Relaxed structures: Fm-3m Al(110) on C2/m BaBiO3(10-1)

9 cells of Al(110) on 2 of BaBiO3(10-1), with [1-1-4] along [101]; the film is strained by +2.8% and +2.6% in the plane and −1.7% along its normal. The learned potential PET-MAD placed the film on the substrate, for up to three pairs of terminations. DFT then relaxed up to 6 Å on each side of the interface, with the rest of the substrate held and the rest of the film rigid, and the same atoms of each slab alone.

The strained slab of Fm-3m Al(110) alone (Al81), relaxed in r2SCAN+rVV10:
81
Lattice="0 8.6556 0 -12.2662 0 0 0 0 24" pbc="T T F"
Al -5.527 0.818 6.473
Al -8.253 1.78 6.473
Al -10.979 2.742 6.473
Al -1.438 3.704 6.473
Al -4.164 4.665 6.473
Al -6.89 5.627 6.473
Al -9.616 6.589 6.473
Al -0.075 7.551 6.473
Al -2.801 8.512 6.473
Al -10.297 0.338 7.78
Al -0.757 1.3 7.78
Al -3.483 2.261 7.78
Al -6.209 3.223 7.78
Al -8.934 4.185 7.78
Al -11.66 5.146 7.78
Al -2.12 6.108 7.78
Al -4.846 7.07 7.78
Al -7.572 8.032 7.78
Al -5.528 0.819 9.215
Al -8.253 1.78 9.215
Al -10.979 2.742 9.215
Al -1.439 3.704 9.215
Al -4.165 4.666 9.215
Al -6.891 5.627 9.215
Al -9.616 6.589 9.215
Al -0.076 7.551 9.215
Al -2.802 8.513 9.215
Al -10.298 0.338 10.558
Al -0.758 1.3 10.558
Al -3.484 2.262 10.558
Al -6.21 3.223 10.558
Al -8.935 4.185 10.558
Al -11.661 5.147 10.558
Al -2.121 6.109 10.558
Al -4.847 7.07 10.558
Al -7.572 8.032 10.558
Al -5.529 0.82 11.994
Al -8.255 1.781 11.994
Al -10.981 2.743 11.994
Al -1.44 3.705 11.994
Al -4.166 4.667 11.994
Al -6.892 5.628 11.994
Al -9.618 6.59 11.994
Al -0.077 7.552 11.994
Al -2.803 8.514 11.994
Al -10.298 0.337 13.403
Al -0.758 1.299 13.403
Al -3.483 2.26 13.403
Al -6.209 3.222 13.403
Al -8.935 4.184 13.403
Al -11.661 5.146 13.403
Al -2.12 6.107 13.403
Al -4.846 7.069 13.403
Al -7.572 8.031 13.403
Al -5.527 0.819 14.737
Al -8.253 1.781 14.737
Al -10.979 2.742 14.737
Al -1.438 3.704 14.737
Al -4.164 4.666 14.737
Al -6.89 5.628 14.737
Al -9.616 6.589 14.737
Al -0.075 7.551 14.737
Al -2.801 8.513 14.737
Al -10.295 0.338 16.208
Al -0.755 1.3 16.208
Al -3.481 2.261 16.208
Al -6.207 3.223 16.208
Al -8.932 4.185 16.208
Al -11.658 5.146 16.208
Al -2.118 6.108 16.208
Al -4.844 7.07 16.208
Al -7.57 8.032 16.208
Al -5.525 0.817 17.458
Al -8.251 1.779 17.458
Al -10.976 2.741 17.458
Al -1.436 3.702 17.458
Al -4.162 4.664 17.458
Al -6.888 5.626 17.458
Al -9.613 6.588 17.458
Al -0.073 7.549 17.458
Al -2.799 8.511 17.458

The interface (Al81Ba32Bi32O96), relaxed in r2SCAN+rVV10:
241
Lattice="0 8.6556 0 -12.2662 0 0 0 0 50.4" pbc="T T F"
O -10.776 0.097 6.771
O -4.643 0.097 6.771
O -6.895 4.506 6.792
O -0.762 4.506 6.792
Bi -8.759 4.467 7.609
Bi -2.626 4.467 7.609
O -8.955 2.231 7.732
O -2.822 2.231 7.732
Ba -11.989 2.336 7.728
Ba -5.856 2.336 7.728
Ba -11.992 6.613 7.823
Ba -5.858 6.613 7.823
Bi -9.135 0.16 7.949
Bi -3.002 0.16 7.949
O -8.975 6.722 8.041
O -2.842 6.722 8.041
O -7.202 0.221 8.78
O -1.069 0.221 8.78
O -10.891 4.226 9.378
O -4.758 4.226 9.378
O -7.875 4.359 9.568
O -1.742 4.359 9.568
O -10.178 0.281 9.728
O -4.045 0.281 9.728
O -12.227 6.57 10.525
O -6.094 6.57 10.525
Bi -12.202 0.116 10.905
Bi -6.069 0.116 10.905
Ba -9.2 2.462 10.871
Ba -3.067 2.462 10.871
Bi -6.145 4.487 10.877
Bi -0.012 4.487 10.877
Ba -9.187 6.559 10.892
Ba -3.054 6.559 10.892
O -6.212 2.412 11.251
O -0.079 2.412 11.251
O -10.779 4.775 12.374
O -7.62 4.775 12.374
O -4.646 4.775 12.374
O -1.487 4.775 12.374
O -10.687 8.407 12.51
O -7.713 8.407 12.51
O -4.554 8.407 12.51
O -1.579 8.407 12.51
O -9.2 2.17 13.539
O -3.067 2.17 13.539
Bi -9.2 0.09 13.991
Bi -3.067 0.09 13.991
Ba -6.133 2.246 14.032
Ba 0 2.246 14.032
Bi -9.2 4.418 13.991
Bi -3.067 4.418 13.991
Ba -6.133 6.59 13.95
Ba 0 6.59 13.95
O -9.2 6.667 14.443
O -3.067 6.667 14.443
O -10.687 0.429 15.472
O -7.713 0.429 15.472
O -4.554 0.429 15.472
O -1.579 0.429 15.472
O -10.779 4.061 15.608
O -7.62 4.061 15.608
O -4.646 4.061 15.608
O -1.487 4.061 15.608
O -6.133 6.479 16.637
O 0 6.479 16.637
Ba -9.2 2.245 17.048
Ba -3.067 2.245 17.048
Bi -6.133 0.072 17.089
Bi 0 0.072 17.089
Bi -6.133 4.4 17.089
Bi 0 4.4 17.089
Ba -9.2 6.555 17.129
Ba -3.067 6.555 17.129
O -6.133 2.321 17.541
O 0 2.321 17.541
O -10.779 4.739 18.57
O -7.62 4.739 18.57
O -4.646 4.739 18.57
O -1.487 4.739 18.57
O -10.687 8.371 18.705
O -7.713 8.371 18.705
O -4.554 8.371 18.705
O -1.579 8.371 18.705
O -9.2 2.133 19.734
O -3.067 2.133 19.734
Ba -6.133 6.554 20.146
Ba 0 6.554 20.146
Bi -9.2 0.054 20.186
Bi -3.067 0.054 20.186
Ba -6.133 2.209 20.227
Ba 0 2.209 20.227
Bi -9.2 4.382 20.186
Bi -3.067 4.382 20.186
O -9.2 6.63 20.639
O -3.067 6.63 20.639
O -10.687 0.393 21.667
O -7.713 0.393 21.667
O -4.554 0.393 21.667
O -1.579 0.393 21.667
O -10.779 4.025 21.803
O -7.62 4.025 21.803
O -4.646 4.025 21.803
O -1.487 4.025 21.803
O -6.133 6.443 22.832
O 0 6.443 22.832
Ba -9.2 2.209 23.243
Ba -3.067 2.209 23.243
Bi -6.133 0.036 23.284
Bi 0 0.036 23.284
Bi -6.133 4.364 23.284
Bi 0 4.364 23.284
Ba -9.2 6.519 23.325
Ba -3.067 6.519 23.325
O -6.133 2.285 23.736
O 0 2.285 23.736
O -10.779 4.702 24.765
O -7.62 4.702 24.765
O -4.646 4.702 24.765
O -1.487 4.702 24.765
O -10.687 8.335 24.901
O -7.713 8.335 24.901
O -4.554 8.335 24.901
O -1.579 8.335 24.901
O -9.486 2.195 25.882
O -3.34 2.231 25.886
Bi -3.079 4.35 26.327
Bi -9.241 4.353 26.326
Ba -12.219 6.537 26.302
Ba -6.057 6.553 26.339
Bi -9.211 0.029 26.376
Bi -3.087 0.033 26.398
Ba -12.199 2.123 26.367
Ba -6.047 2.244 26.357
O -9.559 6.494 26.787
O -3.389 6.519 26.876
O -10.949 3.872 27.965
O -4.855 3.949 28.119
O -11.062 0.464 28.175
O -5.016 0.635 28.154
O -1.672 4.13 28.435
O -7.837 4.362 28.556
O -1.74 8.651 28.629
O -7.919 0.076 28.8
O -12.195 6.417 28.973
O -5.808 6.607 29.08
Ba -9.267 2.2 29.346
Ba -3 6.407 29.313
Ba -9.237 6.544 29.272
Ba -3.12 2.145 29.399
Bi -12.224 4.34 29.58
Bi -6.12 4.532 29.692
Bi -0.009 8.478 29.716
Bi -6.128 8.635 29.773
O -0.578 2.118 30.444
O -7.108 2.383 30.827
O -3.27 4.078 31.602
O -2.348 0.493 31.726
O -10.243 5.951 31.737
O -7.449 6.845 31.748
Al -0.996 1.618 32.05
Al -7.277 2.51 32.534
Al -1.928 4.586 32.693
Al -11.646 5.51 32.722
Al -8.854 6.421 32.734
Al -10.211 1.601 32.815
Al -4.542 3.611 32.798
Al -6.08 7.381 32.767
Al -3.465 8.362 32.81
Al -5.332 1.233 34.046
Al -12.195 3.103 34.043
Al -8.101 0.309 34.135
Al -9.345 3.93 34.112
Al -6.67 4.874 34.094
Al -4.008 6.032 34.142
Al -1.285 6.965 34.103
Al -10.864 7.969 34.167
Al -2.612 2.22 34.305
Al -0.603 0.71 35.491
Al -10.155 1.662 35.536
Al -7.345 2.614 35.53
Al -1.906 4.608 35.48
Al -11.438 5.487 35.469
Al -8.773 6.462 35.451
Al -6.086 7.416 35.484
Al -3.314 8.433 35.501
Al -4.63 3.613 35.578
Al -8.09 0.221 36.864
Al -5.336 1.177 36.862
Al -12.177 3.12 36.85
Al -9.428 4.083 36.857
Al -6.728 5.051 36.874
Al -3.986 6.014 36.889
Al -1.238 6.967 36.872
Al -10.796 7.907 36.876
Al -2.606 2.168 36.952
Al -0.574 0.719 38.276
Al -10.114 1.68 38.276
Al -7.388 2.642 38.276
Al -4.662 3.604 38.276
Al -1.937 4.566 38.276
Al -11.477 5.527 38.276
Al -8.751 6.489 38.276
Al -6.025 7.451 38.276
Al -3.299 8.412 38.276
Al -8.071 0.236 39.686
Al -5.345 1.198 39.686
Al -2.619 2.159 39.686
Al -12.16 3.121 39.686
Al -9.434 4.083 39.686
Al -6.708 5.045 39.686
Al -3.982 6.006 39.686
Al -1.256 6.968 39.686
Al -10.797 7.93 39.686
Al -0.576 0.718 41.02
Al -10.116 1.679 41.02
Al -7.39 2.641 41.02
Al -4.664 3.603 41.02
Al -1.939 4.565 41.02
Al -11.479 5.526 41.02
Al -8.753 6.488 41.02
Al -6.027 7.45 41.02
Al -3.301 8.412 41.02
Al -8.073 0.237 42.491
Al -5.348 1.198 42.491
Al -2.622 2.16 42.491
Al -12.162 3.122 42.491
Al -9.436 4.084 42.491
Al -6.711 5.045 42.491
Al -3.985 6.007 42.491
Al -1.259 6.969 42.491
Al -10.799 7.93 42.491
Al -0.578 0.716 43.741
Al -10.118 1.678 43.741
Al -7.393 2.64 43.741
Al -4.667 3.601 43.741
Al -1.941 4.563 43.741
Al -11.481 5.525 43.741
Al -8.755 6.487 43.741
Al -6.03 7.448 43.741
Al -3.304 8.41 43.741
